Relaxed structures from a DFT study of the (213) twin boundary in MnP-type NiSi

They can include metastable forms and reference structures, such as a clean host or a free molecule. Learned potentials proposed many of the starting structures, and made any amorphous part.

One form of the boundary (72 Ni and 72 Si atoms), relaxed in r2SCAN:
144
Lattice="8.2657 0 0 -0.4536 8.4062 0 0 0 24.7815" pbc="T T T"
Si 0.871 0.484 0.208
Si 3.253 7.495 0.194
Ni 7.084 1.4 0.43
Ni 2.992 1.356 0.47
Ni 6.401 5.582 0.946
Ni 2.312 5.553 0.986
Si 0.261 6.452 1.208
Si 5.688 7.836 1.185
Si 5.05 1.807 1.563
Si 2.227 3.248 1.564
Ni 0.156 4.154 1.813
Ni 4.352 4.095 1.853
Ni 3.672 8.247 2.318
Ni 7.746 8.304 2.306
Si 2.051 0.782 2.551
Si 7.473 2.179 2.563
Si 6.4 4.561 2.988
Si 3.571 5.944 2.977
Ni 5.692 6.817 3.216
Ni 1.559 6.929 3.205
Ni 1.267 2.672 3.618
Ni 5.436 2.569 3.688
Si 3.389 3.485 3.922
Si 0.535 4.973 3.941
Si 5.419 0.302 4.314
Ni 3.312 1.169 4.436
Si 7.814 7.33 4.38
Ni 7.528 1.185 4.571
Ni 2.585 5.292 5.12
Ni 6.779 5.365 5.157
Si 4.683 6.216 5.275
Si 2.21 7.607 5.416
Si 1.307 1.662 5.614
Si 6.614 3.016 5.629
Ni 0.445 3.856 5.926
Ni 4.545 3.94 5.974
Ni 0.218 8.059 6.498
Ni 4.318 8.143 6.45
Si 1.081 5.865 6.811
Si 6.388 7.219 6.795
Si 2.437 3.404 7.008
Si 4.91 2.013 7.149
Ni 2.812 1.089 7.305
Ni 7.005 1.162 7.268
Ni 7.302 5.388 7.854
Si 8.041 3.127 8.044
Ni 3.085 5.372 7.989
Si 5.192 4.505 8.11
Si 0.762 0.77 8.483
Si 3.162 7.688 8.502
Ni 5.209 6.772 8.736
Ni 1.04 6.875 8.806
Ni 5.919 2.614 9.209
Ni 1.786 2.726 9.22
Si 6.627 0.358 9.436
Si 3.798 1.741 9.448
Si 1.824 4.985 9.874
Si 7.246 6.382 9.861
Ni 3.899 4.043 10.106
Ni 7.973 4.101 10.119
Ni 4.125 8.298 10.572
Ni -0.071 8.357 10.612
Si 4.824 6.01 10.861
Si 2 7.451 10.86
Si 0.487 2.249 11.217
Si 5.914 3.633 11.239
Ni 2.539 1.35 11.438
Ni 6.627 1.379 11.479
Ni 2.766 5.56 11.955
Ni 6.857 5.603 11.995
Si 3.48 3.292 12.231
Si 0.644 4.687 12.216
Si 4.559 0.911 12.584
Si 6.941 7.922 12.599
Ni 0.728 7.006 12.821
Ni 4.82 7.05 12.86
Ni 1.412 2.824 13.336
Ni 5.5 2.853 13.377
Si 2.125 0.57 13.576
Si 7.552 1.954 13.599
Si 5.586 5.158 13.955
Si 2.762 6.6 13.954
Ni 3.46 4.311 14.243
Ni 7.657 4.252 14.204
Ni 0.066 0.102 14.697
Ni 4.14 0.16 14.709
Si 5.761 7.624 14.942
Si 0.339 6.227 14.954
Si 4.241 2.462 15.367
Si 1.412 3.845 15.379
Ni 6.253 1.477 15.596
Ni 2.12 1.589 15.607
Ni 6.546 5.734 16.009
Ni 2.377 5.838 16.079
Si 7.277 3.434 16.332
Si 4.423 4.922 16.313
Si 2.393 8.104 16.705
Si -0.002 1.076 16.771
Ni 4.5 7.237 16.827
Ni 0.284 7.222 16.961
Ni 1.034 3.041 17.548
Ni 5.227 3.114 17.511
Si 3.129 2.19 17.666
Si 5.602 0.8 17.807
Si 1.198 5.39 18.02
Si 6.505 6.744 18.005
Ni 7.367 4.55 18.317
Ni 3.267 4.466 18.365
Ni 3.494 0.263 18.841
Ni 7.594 0.347 18.889
Si 1.425 1.187 19.186
Si 6.731 2.541 19.201
Si 5.375 5.003 19.399
Si 2.902 6.393 19.54
Ni 0.807 7.244 19.658
Ni 5 7.317 19.695
Ni 0.511 3.018 20.245
Ni 4.727 3.034 20.379
Si -0.229 5.279 20.435
Si 2.62 3.901 20.501
Si 4.65 0.719 20.893
Si 7.05 7.637 20.874
Ni 2.603 1.634 21.127
Ni 6.772 1.531 21.197
Ni 6.026 5.68 21.61
Ni 1.893 5.792 21.599
Si 4.014 6.665 21.839
Si 1.185 8.048 21.827
Si 0.566 2.024 22.252
Si 5.988 3.421 22.264
Ni -0.161 4.305 22.509
Ni 3.913 4.363 22.497
Ni 7.883 0.049 23.002
Ni 3.687 0.108 22.963
Si 5.812 0.955 23.251
Si 2.989 2.397 23.252
Si 1.898 4.773 23.63
Si 7.325 6.157 23.607
Ni 5.273 7.056 23.829
Ni 1.185 7.027 23.87
Ni 5.047 2.847 24.346
Ni 0.955 2.803 24.385
Si 7.168 3.719 24.607
Si 4.333 5.114 24.622

The cleaved cell (72 Ni and 72 Si atoms), relaxed in r2SCAN:
144
Lattice="8.2657 0 0 -0.4536 8.4062 0 0 0 37.7815" pbc="T T F"
Ni 6.361 5.127 7.135
Ni 2.257 5.151 7.123
Si 4.312 6.046 7.111
Si 0.384 1.657 7.153
Si 6.472 2.875 7.206
Si 0.188 6.049 7.205
Ni 0.209 3.848 7.533
Ni 4.338 3.786 7.615
Si 2.275 7.215 7.954
Ni 0.248 8.122 8.079
Si 6.447 7.174 8.223
Ni 4.376 8.036 8.267
Si 2.224 3.259 8.414
Si 4.831 1.89 8.7
Ni 6.951 1.087 8.876
Ni 2.776 0.984 9.004
Ni 7.319 5.35 9.419
Ni 3.198 5.459 9.429
Si 8.005 3.092 9.587
Si 5.232 4.503 9.552
Si 0.713 0.764 10.064
Ni 1.123 6.93 10.249
Si 3.26 7.652 10.227
Ni 5.316 6.758 10.323
Ni 5.921 2.622 10.717
Ni 1.776 2.715 10.705
Si 3.801 1.768 11.049
Si 6.639 0.35 11.053
Si 1.865 5.012 11.293
Si 7.347 6.376 11.398
Ni 3.935 4.097 11.581
Ni 8.014 4.108 11.632
Ni 4.159 8.302 12.198
Ni -0.049 8.354 12.195
Si 4.88 6.016 12.424
Si 1.998 7.435 12.414
Si 5.947 3.643 12.746
Si 0.509 2.256 12.75
Ni 2.552 1.342 13.005
Ni 6.645 1.387 13.057
Ni 2.785 5.557 13.478
Ni 6.896 5.603 13.546
Si 3.507 3.311 13.723
Si 0.682 4.686 13.718
Si 4.571 0.934 14.174
Si 6.959 7.921 14.165
Ni 0.748 6.997 14.375
Ni 4.845 7.053 14.427
Ni 1.447 2.837 14.862
Ni 5.529 2.879 14.894
Si 2.141 0.565 15.135
Si 7.586 1.977 15.144
Si 5.621 5.171 15.506
Si 2.781 6.595 15.489
Ni 7.694 4.269 15.735
Ni 3.494 4.318 15.766
Ni 0.086 0.113 16.244
Ni 4.156 0.15 16.277
Si 0.368 6.234 16.506
Si 5.778 7.631 16.517
Si 4.265 2.465 16.892
Si 1.445 3.855 16.906
Ni 6.279 1.5 17.128
Ni 2.142 1.6 17.151
Ni 6.576 5.739 17.561
Ni 2.405 5.842 17.624
Si 4.451 4.921 17.84
Si 7.307 3.448 17.865
Si 0.021 1.092 18.311
Si 2.414 8.11 18.259
Ni 4.514 7.223 18.411
Ni 0.31 7.236 18.503
Ni 5.254 3.121 19.047
Ni 1.063 3.058 19.077
Si 3.156 2.209 19.204
Si 5.634 0.811 19.336
Si 1.221 5.403 19.564
Si 6.544 6.754 19.553
Ni 3.302 4.493 19.9
Ni 7.395 4.556 19.858
Ni 3.522 0.286 20.383
Ni 7.62 0.36 20.42
Si 1.448 1.211 20.728
Si 6.766 2.551 20.741
Si 5.405 5.018 20.936
Si 2.928 6.417 21.076
Ni 0.829 7.26 21.183
Ni 5.028 7.336 21.233
Ni 0.551 3.056 21.782
Ni 4.77 3.059 21.932
Si 2.668 3.924 22.048
Si -0.204 5.302 21.975
Si 4.685 0.743 22.434
Si 7.076 7.659 22.409
Ni 6.801 1.56 22.741
Ni 2.639 1.655 22.657
Ni 6.048 5.7 23.142
Ni 1.92 5.811 23.133
Si 1.215 8.075 23.345
Si 4.037 6.687 23.372
Si 0.601 2.055 23.785
Si 6.022 3.445 23.823
Ni 3.949 4.396 24.049
Ni -0.134 4.343 24.057
Ni 3.717 0.131 24.492
Ni 7.911 0.083 24.52
Si 5.85 0.979 24.819
Si 3.027 2.419 24.787
Si 7.341 6.201 25.135
Si 1.937 4.798 25.177
Ni 1.218 7.044 25.376
Ni 5.284 7.084 25.361
Ni 1 2.83 25.905
Ni 5.078 2.861 25.896
Si 7.192 3.753 26.157
Si 4.374 5.144 26.183
Si 0.897 0.516 26.492
Si 3.259 7.517 26.516
Ni 3.019 1.371 26.781
Ni 7.122 1.479 26.806
Ni 2.371 5.563 27.324
Ni 6.43 5.623 27.267
Si 0.301 6.427 27.458
Si 5.666 7.906 27.493
Si 5.062 1.868 27.949
Si 2.29 3.263 27.879
Ni 0.177 4.142 28.083
Ni 4.398 4.169 28.191
Ni 7.768 8.261 28.488
Ni 3.63 8.27 28.643
Si 2.001 0.834 28.884
Si 7.522 2.182 29.035
Si 6.507 4.699 29.403
Ni 1.525 6.964 29.377
Si 3.567 5.981 29.491
Ni 5.67 6.938 29.526
Ni 1.347 2.762 29.871
Ni 5.498 2.694 29.994
Si 0.927 4.932 30.189
Si 3.425 3.67 30.321
Si 7.745 6.897 30.401
Si 5.308 0.454 30.531
Ni 3.375 1.441 30.546
Ni 7.452 0.63 30.67

The cleaved cell (72 Ni and 72 Si atoms), relaxed in r2SCAN:
144
Lattice="8.2657 0 0 -0.4536 8.4062 0 0 0 37.7815" pbc="T T F"
Si 6.327 2.959 6.941
Ni 6.408 0.776 7.113
Ni 6.309 5.132 7.444
Si 4.252 6.046 7.395
Si 0.144 1.684 7.469
Ni 2.193 5.164 7.45
Si 0.139 6.042 7.576
Ni 0.121 3.83 7.828
Ni 4.283 3.784 7.869
Si 2.208 7.247 8.271
Ni 0.193 8.159 8.389
Si 6.389 7.177 8.51
Ni 4.311 8.008 8.562
Si 2.175 3.284 8.708
Si 4.93 1.874 8.838
Ni 2.802 1.04 9.305
Ni 6.981 1.009 9.415
Ni 7.313 5.357 9.726
Ni 3.225 5.516 9.704
Si 5.239 4.486 9.787
Si 7.976 3.082 9.889
Si 0.766 0.751 10.423
Si 3.254 7.691 10.546
Ni 5.328 6.794 10.628
Ni 1.122 6.927 10.567
Ni 5.926 2.645 11.016
Ni 1.788 2.725 11.002
Si 3.823 1.781 11.321
Si 6.649 0.33 11.474
Si 1.899 5.016 11.586
Si 7.349 6.38 11.716
Ni -0.222 4.126 11.929
Ni 3.964 4.107 11.861
Ni 4.15 8.318 12.53
Ni -0.029 8.348 12.557
Si 4.899 6.031 12.729
Si 2.01 7.437 12.736
Si 0.527 2.268 13.048
Si 5.973 3.656 13.042
Ni 2.569 1.355 13.321
Ni 6.662 1.404 13.414
Ni 2.81 5.564 13.784
Ni 6.912 5.608 13.867
Si 3.524 3.324 14.021
Si 0.703 4.697 14.026
Si 4.582 0.953 14.501
Si 6.971 7.926 14.511
Ni 0.762 7.002 14.702
Ni 4.856 7.058 14.748
Ni 1.462 2.848 15.172
Ni 5.549 2.903 15.204
Si 2.152 0.575 15.45
Si 7.606 1.992 15.479
Si 5.642 5.185 15.828
Si 2.794 6.602 15.803
Ni 3.515 4.329 16.074
Ni 7.715 4.282 16.052
Ni 0.102 0.123 16.578
Ni 4.168 0.158 16.598
Si 0.388 6.243 16.83
Si 5.789 7.642 16.841
Si 4.282 2.475 17.2
Si 1.466 3.864 17.218
Ni 6.294 1.511 17.454
Ni 2.158 1.61 17.468
Ni 6.594 5.75 17.882
Ni 2.425 5.847 17.941
Si 7.322 3.461 18.183
Si 4.47 4.928 18.158
Si 0.036 1.102 18.64
Si 2.429 8.116 18.572
Ni 4.53 7.231 18.734
Ni 0.326 7.245 18.826
Ni 1.08 3.065 19.388
Ni 5.268 3.124 19.361
Si 3.171 2.212 19.519
Si 5.648 0.815 19.663
Si 1.236 5.406 19.877
Si 6.561 6.762 19.877
Ni 3.315 4.495 20.213
Ni 7.411 4.56 20.181
Ni 3.531 0.288 20.698
Ni 7.635 0.371 20.752
Si 1.465 1.213 21.046
Si 6.763 2.561 21.071
Si 5.415 5.021 21.251
Si 2.937 6.42 21.387
Ni 0.834 7.257 21.504
Ni 5.036 7.343 21.548
Ni 0.554 3.048 22.105
Ni 4.783 3.071 22.269
Si -0.196 5.297 22.302
Si 2.672 3.926 22.355
Si 4.698 0.754 22.748
Si 7.078 7.658 22.734
Ni 2.649 1.663 22.981
Ni 6.814 1.572 23.074
Ni 1.922 5.816 23.443
Ni 6.053 5.69 23.466
Si 4.044 6.691 23.682
Si 1.221 8.082 23.661
Si 0.614 2.054 24.118
Si 6.025 3.444 24.171
Ni -0.132 4.327 24.387
Ni 3.946 4.396 24.36
Ni 3.725 0.137 24.805
Ni 7.918 0.084 24.844
Si 5.858 0.984 25.138
Si 3.031 2.422 25.115
Si 7.347 6.192 25.445
Si 1.932 4.801 25.477
Ni 1.221 7.061 25.693
Ni 5.295 7.087 25.667
Ni 5.082 2.858 26.219
Ni 0.998 2.843 26.25
Si 4.373 5.148 26.476
Si 7.213 3.744 26.554
Si 0.893 0.528 26.844
Si 3.272 7.515 26.813
Ni 3.005 1.378 27.111
Ni 7.123 1.458 27.131
Ni 2.366 5.564 27.612
Ni 6.426 5.628 27.575
Si 0.299 6.48 27.735
Si 5.686 7.893 27.814
Si 5.056 1.82 28.245
Si 2.264 3.275 28.214
Ni 4.37 4.139 28.463
Ni 0.213 4.288 28.554
Ni 3.637 8.217 28.934
Ni 7.758 8.283 28.906
Si 2.041 0.792 29.24
Si 7.538 2.18 29.392
Si 6.39 4.579 29.633
Si 3.566 5.942 29.741
Ni 1.527 6.913 29.674
Ni 5.664 6.89 29.824
Ni 1.373 2.716 30.189
Ni 5.488 2.658 30.27
Si 7.739 6.439 30.391
Si 3.463 3.576 30.628
Si 5.567 0.474 30.672
Ni 3.506 1.349 30.841
Si 1.305 4.893 30.754
